Relaxed structures: amorphous Hf45Ta33Al22 oxide

A learned potential made each cell by melting and quenching, and DFT then relaxed it at 0 K.

A cell of the glass, with its volume free (Al7Hf15O68Ta11), relaxed in r2SCAN+rVV10:
101
Lattice="10.7761 0 0 0 10.7761 0 0 0 10.7761" pbc="T T T"
Hf 9.568 1.782 0.102
O 4.035 8.283 0.152
O 5.858 10.645 0.293
O 6.785 7.846 0.591
O 2.987 3.459 0.678
Ta 1.544 4.635 0.694
Hf 3.842 10.177 0.82
O 8.678 0.02 0.876
O 0.539 0.965 0.889
O 1.954 6.482 0.941
Ta 8.666 8.933 1.244
O 5.996 2.872 1.325
Hf 7.038 1.105 1.622
O 8.816 2.38 1.879
O 4.829 6.668 1.989
O 4.715 0.903 2.177
O 0.393 4.329 2.213
O 2.434 10.127 2.282
Hf 4.328 2.97 2.416
O 10.228 9.287 2.363
O 8.309 7.661 2.648
Hf 6.241 8.016 2.611
O 6.944 9.945 2.59
Hf 0.638 0.251 2.792
O 2.753 4.517 2.979
O 4.589 9.181 3.049
Al 9.825 4.92 3.275
O 1.89 1.881 3.413
O 5.341 4.465 3.361
O 10.46 6.508 3.464
O 8.187 4.433 3.649
O 7.144 1.414 3.68
Al 1.342 3.573 3.723
Hf 3.932 5.966 3.667
Al 2.855 9.216 3.777
O 9.894 0.954 3.895
Hf 5.462 0.171 3.965
Ta 10.234 8.213 4.164
O 1.043 9.452 4.188
O 4.59 2.046 4.337
Ta 8.766 2.402 4.266
O 10.429 3.605 4.358
O 6.206 7.141 4.394
O 2.852 7.555 4.514
Hf 6.568 4.912 4.969
O 8.595 8.831 4.968
O 3.584 10.434 4.971
Hf 2.838 1.63 5.335
O 2.262 3.611 5.328
O 7.234 3.095 5.522
O 4.599 5.466 5.526
O 6.115 9.842 5.629
O 0.225 7.592 5.769
Ta 7.151 8.139 5.947
O 7.732 6.285 6.028
O 1.172 1.003 6.067
Al 1.921 7.567 6.145
O 9.175 2.01 6.236
Al 2.129 4.406 6.873
O 2.511 6.092 6.906
O 5.3 7.779 6.858
Hf 4.349 9.662 6.871
O 2.672 8.789 7.137
O 9.961 10.094 7.066
O 3.778 1.127 7.19
O 6.308 4.624 7.161
O 9.096 4.513 7.302
Ta 7.784 3.03 7.413
Hf 10.629 1.155 7.456
O 0.683 3.753 7.492
Hf 4.634 5.922 7.538
O 8.251 8.022 7.633
O 6.893 1.414 7.731
O 3.434 3.833 7.974
Hf 7.882 5.963 8.138
Ta 9.739 9.058 8.609
O 5.056 10.123 8.637
O 0.531 8.027 8.698
O 1.529 1.585 8.805
Ta 3.457 2.076 8.793
O 9.463 2.469 8.772
Ta 10.387 4.358 8.912
O 6.177 6.648 8.955
O 7.955 10.009 9.148
O 7.455 4.046 9.203
Ta 6.531 0.33 9.311
O 9.451 5.945 9.342
O 3.719 6.537 9.281
O 10.471 0.033 9.413
O 5.189 2.27 9.498
O 1.247 5.316 9.625
Hf 2.076 7.543 9.984
Al 1.366 0.338 10.168
O 3.162 0.897 10.417
O 7.493 1.805 10.415
Al 6.292 3.4 10.407
O 9.514 8.334 10.535
O 1.971 9.493 10.481
O 10.746 3.512 10.663
Ta 5.264 6.766 10.667
O 5.398 4.921 10.772

A cell of the glass, with its volume free (Al7Hf15O68Ta11), relaxed in r2SCAN+rVV10:
101
Lattice="10.8878 0 0 0 10.8878 0 0 0 10.8878" pbc="T T T"
O 4.62 4.468 0.013
O 1.632 10.313 0.288
O 4.323 0.512 0.373
O 0.178 2.304 0.39
Ta 2.981 5.177 0.446
O 7.318 5.959 0.435
Ta 0.244 8.876 0.449
Hf 7.012 8.03 0.549
O 10.036 10.664 0.527
Hf 6.088 0.298 1.085
O 9.468 4.035 1.303
O 1.575 8.033 1.642
Al 0.299 3.55 1.726
O 5.515 8.987 1.714
O 1.347 5.052 1.777
O 6.278 2.217 1.896
O 3.856 6.401 1.883
O 7.694 9.969 1.87
Hf 3.547 8.411 2.026
O 10.092 8.648 2.048
Hf 8.158 5.31 2.108
Ta 9.421 10.566 2.439
O 7.615 7.444 2.504
O 9.331 1.515 2.6
O 4.92 4.486 2.961
O 9.665 6.185 2.988
Hf 0.79 6.668 3.178
O 5.897 0.088 3.279
O 0.681 2.982 3.366
O 3.306 9.937 3.428
Ta 5.762 2.944 3.479
O 7.476 4.091 3.576
Hf 6.669 9.022 3.62
Al 9.067 7.73 3.752
Ta 4.164 6.052 3.917
O 2.636 7.178 3.897
O 5.124 7.69 3.862
O 10.857 10.846 3.857
O 4.178 1.919 4.022
Al 10.546 1.74 4.064
O 8.693 9.566 4.056
O 10.724 8.057 4.431
Ta 4.384 0.096 4.474
O 0.631 5.448 4.657
O 3.177 4.712 4.947
O 7.689 7.612 5.017
O 9.287 2.443 5.074
Al 8.056 3.647 5.259
O 6.404 2.785 5.415
O 5.909 9.916 5.428
Hf 1.317 3.881 5.457
O 5.328 5.693 5.616
Ta 10.608 9.688 5.575
O 0.762 1.822 5.714
O 8.312 5.215 6.011
O 1.339 10.188 6.272
O 3.922 0.029 6.36
O 9.539 0.117 6.381
Hf 6.855 6.646 6.507
O 3.166 2.693 6.649
O 10.575 3.933 6.822
Hf 4.008 4.562 6.904
O 10.191 8.409 6.981
Hf 2.232 1.013 7.079
Hf 9.886 1.951 7.09
Al 6.466 2.549 7.232
O 8.149 3.037 7.279
O 2.049 4.876 7.299
O 5.611 8.062 7.444
Ta 5.723 10.067 7.381
O 6.056 0.983 7.749
Al 9.052 4.875 7.685
O 5.539 3.78 7.996
O 2.228 7.944 8.141
O 7.595 9.846 8.052
O 10.549 6.039 8.179
O 0.767 2.125 8.309
O 7.579 5.851 8.289
O 4.485 5.976 8.288
Ta 0.382 7.819 8.411
Hf 0.757 4.258 8.69
O 4.369 9.737 8.752
O 2.384 0.471 9.038
O 9.494 1.073 9.122
Ta 4.087 7.744 9.072
O 9.681 3.881 9.183
O 10.829 9.609 9.305
Hf 6.133 5.127 9.667
Ta 8.363 10.291 9.726
Hf 0.557 0.792 10.009
O 5.643 7.234 10.117
O 7.23 3.587 10.241
O 2.886 6.521 10.152
Al 3.329 10.419 10.241
O 1.92 4.003 10.269
O 0.306 7.309 10.305
O 6.592 9.819 10.398
O 8.776 8.572 10.523
Hf 8.87 2.714 10.637
O 7.737 0.975 10.826
O 3.59 8.728 10.807

A cell of the glass, with its volume free (Al7Hf15O68Ta11), relaxed in r2SCAN+rVV10:
101
Lattice="10.7877 0 0 0 10.7877 0 0 0 10.7877" pbc="T T T"
O 5.082 1.776 0.027
Ta 0.678 8.252 0.208
O 3.574 10.478 0.152
Al 5.898 5.607 0.364
O 7.612 6.508 0.514
O 6.969 4.075 0.741
O 9.833 3.445 0.806
O 2.08 2.657 1.063
Ta 7.924 8.357 1.177
Hf 3.954 2.883 1.339
O 4.02 8.353 1.284
O 6.956 9.936 1.273
O 10.472 0.886 1.429
O 9.771 8.956 1.416
O 1.075 6.993 1.575
O 7.351 1.764 2.05
Ta 8.256 3.35 2.028
O 5.401 5.904 2.023
O 1.356 9.577 1.952
Ta 3.218 9.956 1.973
O 3.96 0.938 2.453
Hf 0.668 2.486 2.483
Al 10.502 10.374 2.648
Al 7.35 0.161 2.681
O 0.707 4.504 2.774
O 7.118 7.874 2.822
O 4.476 3.717 3.123
Ta 0.638 6.228 3.229
O 7.34 4.408 3.358
O 8.871 10.467 3.434
O 9.543 2.898 3.457
O 4.068 9.436 3.57
O 0.69 0.708 3.676
Ta 5.622 5.235 3.701
O 9.711 6.759 3.716
O 2.223 2.615 3.927
O 6.191 10.52 3.955
Al 4.51 0.438 4.09
O 4.608 6.893 4.255
Hf 5.912 8.463 4.344
O 1.875 6.501 4.565
Al 3.676 3.179 4.789
O 4.949 1.905 4.988
O 2.999 0.171 5.19
O 7.693 1.581 5.188
O 6.786 6.078 5.28
O 10.252 9.033 5.281
O 4.5 4.675 5.408
O 7.619 8.616 5.383
Hf 1.244 1.526 5.487
Hf 9.127 3.001 5.575
Hf 8.837 6.971 5.554
Hf 8.615 10.489 5.554
O 0.453 3.406 5.697
O 9.356 5.038 5.78
O 10.067 1.101 5.889
Hf 3.397 6.682 5.937
O 4.665 8.721 6.105
O 2.846 2.662 6.414
Hf 6.195 1.771 6.585
O 7.185 3.603 6.584
O 2.206 8.27 6.708
Ta 3.347 9.906 6.725
O 7.068 10.734 6.884
O 2.249 5.322 7.016
O 10.421 6.969 6.997
Hf 0.193 8.895 7.03
Hf 0.187 4.897 7.137
Ta 6.307 5.304 7.117
O 1.372 0.014 7.201
O 4.546 0.545 7.322
O 4.754 6.289 7.427
O 7.723 6.669 7.452
O 9.723 3.166 7.605
O 9.243 9.663 7.655
O 5.122 3.483 7.994
Hf 3.024 3.687 8.035
O 3.106 9.896 8.727
O 6.344 1.285 8.798
O 1.166 3.861 8.761
Hf 7.572 10.158 8.805
Al 1.589 0.465 8.959
O 2.922 1.695 9.063
O 6.782 5.15 9.119
O 9.836 5.189 9.056
Ta 4.542 0.589 9.353
Hf 8.385 6.545 9.359
O 5.511 9.639 9.412
O 0.228 1.565 9.505
Ta 10.037 3.29 9.5
O 8.247 2.831 9.625
Hf 6.312 3.17 9.764
O 7.809 8.459 9.899
O 10.204 7.478 9.977
O 2.255 7.789 10.01
O 0.682 10.021 10.018
O 8.613 0.25 10.116
O 5.108 6.949 10.186
Ta 4.064 8.426 10.187
Al 10.216 0.418 10.585
O 4.609 4.266 10.738

A cell of the glass, with its volume free (Al8Hf14O65Ta10), relaxed in r2SCAN+rVV10:
97
Lattice="10.5956 0 0 0 10.5956 0 0 0 10.5956" pbc="T T T"
O 7.801 6.203 0.067
O 1.046 0.676 0.486
O 6.125 1.4 0.467
O 3.609 0.105 0.612
O 7.113 9.076 0.75
O 3.925 2.679 1.029
Ta 2.698 4.417 0.977
Hf 8.076 4.365 1.212
Al 2.547 1.379 1.28
Hf 10.192 2.03 1.279
Hf 8.501 7.763 1.337
O 1.562 2.867 1.409
O 6.031 4.244 1.409
O 1.451 5.631 1.641
O 10.001 9.245 1.626
Al 4.939 8.366 1.74
O 8.286 2.471 1.968
O 9.294 5.938 1.967
Hf 5.117 1.028 2.178
O 3.235 8.244 2.2
O 5.872 6.95 2.381
O 3.661 4.876 2.71
O 5.394 9.793 2.655
O 10.315 3.609 2.805
O 0.085 1.049 3.046
Ta 5.523 5.219 2.999
O 3.22 1.152 3.055
Hf 0.236 5.484 3.212
O 8.19 0.307 3.43
O 8.823 8.027 3.397
O 7.337 4.638 3.474
Ta 9.693 9.858 3.516
O 5.977 2.047 3.613
Al 7.717 1.98 3.609
Hf 2.532 8.408 3.948
O 1.506 6.705 4.259
O 0.812 9.505 4.337
Hf 0.305 2.496 4.455
O 1.399 4.199 4.613
Al 3.483 0.942 4.79
O 8.859 2.832 4.774
O 5.026 4.933 4.869
O 9.34 5.735 4.922
O 3.894 7.299 4.928
Al 8.122 4.414 5.037
Hf 2.933 5.405 5.241
O 6.814 7.227 5.309
Ta 8.601 7.536 5.348
O 3.068 9.907 5.262
O 9.093 9.373 5.442
O 2.035 1.687 5.528
O 10.314 0.967 5.773
Al 5.246 7.681 5.989
O 7.38 0.949 6.05
O 4.492 1.39 6.237
Hf 1.279 10.312 6.363
O 7.12 4.153 6.454
O 5.502 9.329 6.474
O 3.695 3.865 6.614
Al 5.396 4.62 6.674
O 1.136 8.374 6.81
O 2.025 5.855 6.984
O 4.929 6.31 7.057
Ta 5.91 0.427 7.173
Ta 8.97 0.817 7.157
O 9.077 7.4 7.168
Ta 2.872 2.317 7.46
O 1.093 3.025 7.774
O 2.566 0.344 7.878
O 9.03 2.485 7.962
O 10.429 10.447 8.098
Al 7.498 3.555 8.243
Ta 1.613 7.244 8.151
O 7.747 10.286 8.188
O 6.353 2.045 8.357
O 8.824 4.92 8.384
O 5.779 4.547 8.517
O 3.459 7.652 8.484
O 6.788 7.357 8.578
Ta 8.527 6.793 8.897
O 3.774 2.513 9.009
Ta 0.102 4.208 8.962
O 0.154 6.221 8.976
O 5.302 10.317 8.951
Hf 5.046 6.5 9.139
O 1.564 8.777 9.604
Hf 3.563 9.541 9.637
O 1.732 4.461 9.836
O 9.321 8.202 9.997
Hf 7.145 0.012 10.122
O 7.436 3.545 10.08
Hf 10.543 9.888 10.143
Hf 5.402 3.185 10.151
O 4.167 5.122 10.44
O 9.047 0.685 10.552
O 9.924 3.632 10.579
O 4.715 8.095 10.559

A cell of the glass, with its volume free (Al7Hf15O68Ta11), relaxed in r2SCAN+rVV10:
101
Lattice="10.7471 0 0 0 10.7471 0 0 0 10.7471" pbc="T T T"
O 7.415 9.392 0.15
Hf 0.865 0.086 0.222
O 1.232 2.107 0.198
O 9.899 9.832 0.392
O 1.909 4.713 0.495
O 6.284 5.917 0.61
O 5.276 0.443 0.664
O 8.976 7.453 0.683
O 4.665 8.256 0.848
Ta 3.922 9.951 0.851
Hf 2.325 6.71 0.971
Ta 9.607 5.729 1.073
O 1.896 9.134 1.073
Hf 8.375 2.788 1.251
Ta 4.776 3.966 1.429
O 3.286 2.827 1.491
Al 1.324 3.342 1.497
O 10.271 3.747 1.538
O 6.443 3.086 1.568
Al 5.962 7.27 1.637
O 0.5 6.462 1.678
O 3.909 5.703 1.816
O 7.88 0.568 2
Hf 8.658 9.475 1.974
O 0.889 0.575 2.464
O 7.227 8.206 2.489
O 8.749 5.335 2.672
O 3.527 10.339 2.662
O 2.741 7.482 2.905
O 10.29 9.116 3.176
Hf 1.613 9.158 3.198
O 8.692 2.475 3.33
O 1.129 3.291 3.278
O 5.444 7.041 3.377
O 4.586 4.265 3.628
Hf 9.89 4.034 3.812
O 5.872 10.198 3.836
Ta 3.807 6.034 3.86
Hf 7.377 1.012 3.976
Ta 1.403 1.526 4.078
O 5.508 1.728 4.23
O 3.225 1.917 4.415
O 8.191 9.853 4.374
Ta 4.2 0.098 4.544
Hf 6.485 8.376 4.489
O 2.238 5.575 4.706
O 10.41 5.77 4.71
O 2.113 10.526 4.675
O 1.001 8.149 4.845
Al 4.614 3.099 4.991
O 4.118 8.868 5.041
Hf 9.841 8.811 5.223
O 8.154 7.452 5.318
O 8.613 4.055 5.432
O 0.296 2.103 5.46
Al 1.071 6.539 5.61
O 4.614 6.251 5.709
O 7.583 1.288 5.988
O 3.448 3.673 6.237
O 5.896 3.67 6.169
Hf 9.035 5.869 6.2
O 4.672 0.465 6.448
O 10.194 10.377 6.387
O 6.073 8.805 6.544
O 10.394 7.327 6.756
Ta 4.155 7.922 6.864
O 0.587 5.042 6.994
O 2.26 7.023 6.968
Al 2.011 3.974 7.117
O 2.055 0.82 7.183
Hf 7.568 3.12 7.231
Hf 6.683 10.667 7.218
Ta 0.158 1.067 7.415
Hf 4.772 4.896 7.485
O 9.557 2.45 7.768
O 8.768 4.798 7.877
O 3.258 9.2 7.858
Ta 3.615 0.345 8.203
O 4.917 6.808 8.152
O 1.138 2.966 8.323
Al 10.333 4.04 8.331
O 6.837 1.634 8.4
O 2.917 4.77 8.432
O 6.427 4.478 8.549
Ta 0.942 6.81 8.513
O 8.088 9.949 8.516
O 3.871 2.092 8.829
O 5.401 10.426 8.844
O 0.233 0.291 9.072
O 7.827 7.046 9.132
O 10.566 8.201 9.12
O 0.024 5.415 9.479
Ta 8.751 8.554 9.699
Al 7.128 5.516 9.835
O 2.232 7.183 9.78
Hf 2.708 3.309 9.903
O 2.853 10.675 10.092
Hf 6.896 0.464 10.181
O 4.535 4.13 10.365
O 8.458 1.657 10.468
O 8.436 4.565 10.689

A cell of the glass, with its volume free (Al7Hf15O68Ta11), relaxed in r2SCAN+rVV10:
101
Lattice="10.7698 0 0 0 10.7698 0 0 0 10.7698" pbc="T T T"
Al 7.613 9.598 0.08
O 8.531 8.256 0.769
O 3.799 6.472 0.893
O 7.868 2.114 1.001
O 3.542 8.962 1.104
O 1.717 0.752 1.245
Ta 6.04 1.435 1.244
O 10.63 3.031 1.25
O 6.181 7.075 1.237
Al 10.668 4.908 1.325
O 0.42 7.086 1.355
Hf 10.414 9.143 1.436
Ta 5.061 5.127 1.59
O 9.007 5.654 1.559
O 7.046 10.444 1.557
O 9.872 0.317 1.833
O 4.449 0.708 1.993
O 5.777 3.246 1.974
Ta 7.902 7.004 2.143
O 3.521 4.328 2.34
Hf 2.941 10.275 2.471
Hf 0.391 1.673 2.845
O 1.014 8.965 2.843
O 0.64 5.163 2.921
O 6.51 5.368 2.974
O 8.985 8.773 3.023
Al 0.83 7.129 3.132
Hf 8.169 0.059 3.231
O 6.848 1.505 3.369
Al 6.959 3.309 3.377
O 8.67 3.711 3.463
O 2.461 6.748 3.654
O 1.729 0.552 3.849
Hf 2.461 4.716 3.948
O 9.577 1.233 4.114
O 10.101 6.813 4.138
O 7.583 7.255 4.074
O 0.841 3.095 4.219
O 3.321 9.298 4.167
Hf 9.915 4.639 4.591
O 4.303 5.76 4.682
O 6.066 3.718 4.927
O 7.671 9.872 5.007
Hf 6.37 5.955 5.094
Ta 9.12 8.215 5.118
Ta 3.486 7.593 5.207
O 10.26 9.727 5.298
O 5.411 7.935 5.416
O 3.099 3.388 5.506
O 1.456 8.01 5.498
Hf 1.63 10.032 5.505
O 1.042 5.11 5.569
O 8.24 5.115 5.771
Hf 9.539 1.032 6.115
Al 6.48 9.136 6.172
O 0.811 1.091 6.309
O 9.946 3.181 6.3
Ta 4.818 3.481 6.373
Hf 1.25 3.078 6.498
O 7.664 7.854 6.56
O 3.34 9.488 6.579
O 9.954 7.223 6.674
O 4.88 1.678 6.75
O 5.589 5.388 6.905
O 3.111 6.764 6.878
O 7.822 1.802 6.959
Hf 1.118 6.597 7.029
O 6.18 10.133 7.522
Hf 8.278 3.85 7.596
O 9.35 10.501 7.568
O 1.128 9.565 7.824
O 0.97 4.631 7.916
Al 8.609 7.113 7.891
O 3.775 3.91 8.034
Hf 6.252 1.188 8.115
O 6.273 3.446 8.109
Al 2.877 9.462 8.252
O 1.754 2.397 8.468
O 8.094 5.595 8.494
Ta 5.162 5.199 8.832
O 0.821 7.035 8.924
Ta 10.3 9.73 8.943
O 9.083 8.312 9.042
O 3.265 0.114 9.246
O 9.146 2.975 9.166
O 5.546 6.959 9.22
Ta 2.147 4.169 9.372
O 3.28 5.686 9.443
O 3.275 8.252 9.461
O 0.267 0.79 9.727
Ta 2.084 1.206 10.12
O 5.857 1.331 10.137
O 8.847 10.637 10.194
O 6.034 9.305 10.257
O 0.739 9.096 10.528
O 5.566 4.59 10.603
Hf 1.794 7.155 10.561
Hf 9.45 1.866 10.733
O 2.83 2.872 10.654
O 1.073 5.063 10.734
Ta 4.781 8.043 10.723
